Relaxed structures from a DFT study of monolayer SnS2 on a polar monolayer of α-In2Se3-type Ga2Se3; 1×1 on 1×1 cells, the polar layer strained to fit

They can include metastable forms, forms that only their symmetry keeps from distorting, and reference structures, such as a clean host or a free molecule. Many lattices were held, and may come from another functional.

A free-standing sheet (2 Ga and 3 Se atoms), relaxed in r2SCAN+rVV10:
5
Lattice="3.1655 -1.8276 0 3.1655 1.8276 0 0 0 21" pbc="T T F"
Se 0 0 7.298
Ga 2.11 0 8.485
Se 2.11 0 10.803
Ga 4.221 0 12.425
Se 0 0 13.7

A free-standing sheet (2 Ga and 3 Se atoms), relaxed in rev-vdW-DF2:
5
Lattice="3.1836 -1.8381 0 3.1836 1.8381 0 0 0 21" pbc="T T F"
Se 0 0 7.256
Ga 2.122 0 8.47
Se 2.122 0 10.816
Ga 4.245 0 12.443
Se 0 0 13.741

A free-standing sheet (2 Ga, 2 S, 3 Se and 1 Sn atoms), loosely relaxed in rev-vdW-DF2:
8
Lattice="3.1836 -1.8381 0 3.1836 1.8381 0 0 0 27" pbc="T T F"
Se 4.245 0 6.912
Ga 0 0 8.125
Se 0 0 10.472
Ga 2.122 0 12.098
Se 4.245 0 13.399
S 4.245 0 17.136
Sn 0 0 18.624
S 2.122 0 20.111

A free-standing sheet (2 Ga, 2 S, 3 Se and 1 Sn atoms), loosely relaxed in rev-vdW-DF2:
8
Lattice="3.1836 -1.8381 0 3.1836 1.8381 0 0 0 27" pbc="T T F"
Se 4.245 0 7.231
Ga 0 0 8.445
Se 0 0 10.793
Ga 2.122 0 12.418
Se 4.245 0 13.717
S 2.122 0 16.83
Sn 4.245 0 18.319
S 0 0 19.805

A free-standing sheet (2 Ga, 2 S, 3 Se and 1 Sn atoms), loosely relaxed in rev-vdW-DF2:
8
Lattice="3.1836 -1.8381 0 3.1836 1.8381 0 0 0 27" pbc="T T F"
Se 4.245 0 7.257
Ga 0 0 8.471
Se 0 0 10.819
Ga 2.122 0 12.443
Se 4.245 0 13.745
S 2.122 0 16.785
Sn 0 0 18.276
S 4.245 0 19.763

A free-standing sheet (2 Ga, 2 S, 3 Se and 1 Sn atoms), loosely relaxed in rev-vdW-DF2:
8
Lattice="3.1836 -1.8381 0 3.1836 1.8381 0 0 0 27" pbc="T T F"
Se 4.245 0 7.248
Ga 0 0 8.462
Se 0 0 10.809
Ga 2.122 0 12.436
Se 4.245 0 13.735
S 0 0 16.801
Sn 4.245 0 18.291
S 2.122 0 19.777

A free-standing sheet (2 Ga, 2 S, 3 Se and 1 Sn atoms), loosely relaxed in rev-vdW-DF2:
8
Lattice="3.1836 -1.8381 0 3.1836 1.8381 0 0 0 27" pbc="T T F"
Se 4.245 0 6.907
Ga 0 0 8.12
Se 0 0 10.467
Ga 2.122 0 12.093
Se 4.245 0 13.394
S 4.245 0 17.145
Sn 2.122 0 18.633
S 0 0 20.12

A free-standing sheet (2 Ga, 2 S, 3 Se and 1 Sn atoms), relaxed in r2SCAN+rVV10:
8
Lattice="3.1655 -1.8276 0 3.1655 1.8276 0 0 0 27" pbc="T T F"
Se 4.221 0 7.276
Ga 0 0 8.463
Se 0 0 10.781
Ga 2.11 0 12.403
Se 4.221 0 13.678
S 0 0 16.832
Sn 2.11 0 18.301
S 4.221 0 19.769

A free-standing sheet (2 Ga, 2 S, 3 Se and 1 Sn atoms), loosely relaxed in rev-vdW-DF2:
8
Lattice="3.1836 -1.8381 0 3.1836 1.8381 0 0 0 27" pbc="T T F"
Se 2.122 0 7.235
Ga 0 0 8.542
Se 4.245 0 10.166
Ga 4.245 0 12.524
Se 2.122 0 13.73
S 4.245 0 16.806
Sn 0 0 18.303
S 2.122 0 19.787

A free-standing sheet (2 Ga, 2 S, 3 Se and 1 Sn atoms), loosely relaxed in rev-vdW-DF2:
8
Lattice="3.1836 -1.8381 0 3.1836 1.8381 0 0 0 27" pbc="T T F"
Se 2.122 0 6.905
Ga 0 0 8.209
Se 4.245 0 9.834
Ga 4.245 0 12.188
Se 2.122 0 13.396
S 2.122 0 17.135
Sn 4.245 0 18.63
S 0 0 20.114

A free-standing sheet (2 Ga, 2 S, 3 Se and 1 Sn atoms), loosely relaxed in rev-vdW-DF2:
8
Lattice="3.1836 -1.8381 0 3.1836 1.8381 0 0 0 27" pbc="T T F"
Se 2.122 0 7.233
Ga 0 0 8.54
Se 4.245 0 10.163
Ga 4.245 0 12.522
Se 2.122 0 13.726
S 0 0 16.81
Sn 2.122 0 18.307
S 4.245 0 19.791

A free-standing sheet (2 Ga, 2 S, 3 Se and 1 Sn atoms), loosely relaxed in rev-vdW-DF2:
8
Lattice="3.1836 -1.8381 0 3.1836 1.8381 0 0 0 27" pbc="T T F"
Se 2.122 0 6.904
Ga 0 0 8.208
Se 4.245 0 9.834
Ga 4.245 0 12.187
Se 2.122 0 13.396
S 2.122 0 17.136
Sn 0 0 18.63
S 4.245 0 20.115

A free-standing sheet (2 Ga, 2 S, 3 Se and 1 Sn atoms), loosely relaxed in rev-vdW-DF2:
8
Lattice="3.1836 -1.8381 0 3.1836 1.8381 0 0 0 27" pbc="T T F"
Se 2.122 0 7.222
Ga 0 0 8.528
Se 4.245 0 10.152
Ga 4.245 0 12.51
Se 2.122 0 13.715
S 4.245 0 16.83
Sn 2.122 0 18.326
S 0 0 19.809

A free-standing sheet (2 Ga, 2 S, 3 Se and 1 Sn atoms), relaxed in r2SCAN+rVV10:
8
Lattice="3.1655 -1.8276 0 3.1655 1.8276 0 0 0 27" pbc="T T F"
Se 2.11 0 7.261
Ga 0 0 8.541
Se 4.221 0 10.16
Ga 4.221 0 12.484
Se 2.11 0 13.666
S 0 0 16.848
Sn 4.221 0 18.321
S 2.11 0 19.787

A free-standing sheet (2 Ga, 2 S, 3 Se and 1 Sn atoms), relaxed in rev-vdW-DF2:
8
Lattice="3.1836 -1.8381 0 3.1836 1.8381 0 0 0 27" pbc="T T F"
Se 4.245 0 7.266
Ga 0 0 8.479
Se 0 0 10.827
Ga 2.122 0 12.453
Se 4.245 0 13.753
S 0 0 16.771
Sn 2.122 0 18.262
S 4.245 0 19.749

A free-standing sheet (2 Ga, 2 S, 3 Se and 1 Sn atoms), relaxed in rev-vdW-DF2:
8
Lattice="3.1836 -1.8381 0 3.1836 1.8381 0 0 0 27" pbc="T T F"
Se 2.122 0 7.244
Ga 0 0 8.55
Se 4.245 0 10.174
Ga 4.245 0 12.531
Se 2.122 0 13.736
S 0 0 16.793
Sn 4.245 0 18.29
S 2.122 0 19.774

A free-standing sheet (2 Ga and 3 Se atoms), relaxed in optB86b-vdW:
5
Lattice="3.1778 -1.8347 0 3.1778 1.8347 0 0 0 21" pbc="T T F"
Se 0 0 7.257
Ga 2.119 0 8.472
Se 2.119 0 10.816
Ga 4.237 0 12.442
Se 0 0 13.74

A free-standing sheet (2 Ga, 2 S, 3 Se and 1 Sn atoms), relaxed in optB86b-vdW:
8
Lattice="3.1778 -1.8347 0 3.1778 1.8347 0 0 0 27" pbc="T T F"
Se 4.237 0 7.261
Ga 0 0 8.477
Se 0 0 10.822
Ga 2.119 0 12.447
Se 4.237 0 13.747
S 0 0 16.776
Sn 2.119 0 18.267
S 4.237 0 19.755

A free-standing sheet (2 Ga, 2 S, 3 Se and 1 Sn atoms), relaxed in optB86b-vdW:
8
Lattice="3.1778 -1.8347 0 3.1778 1.8347 0 0 0 27" pbc="T T F"
Se 2.119 0 7.24
Ga 0 0 8.547
Se 4.237 0 10.169
Ga 4.237 0 12.524
Se 2.119 0 13.731
S 0 0 16.797
Sn 4.237 0 18.295
S 2.119 0 19.779
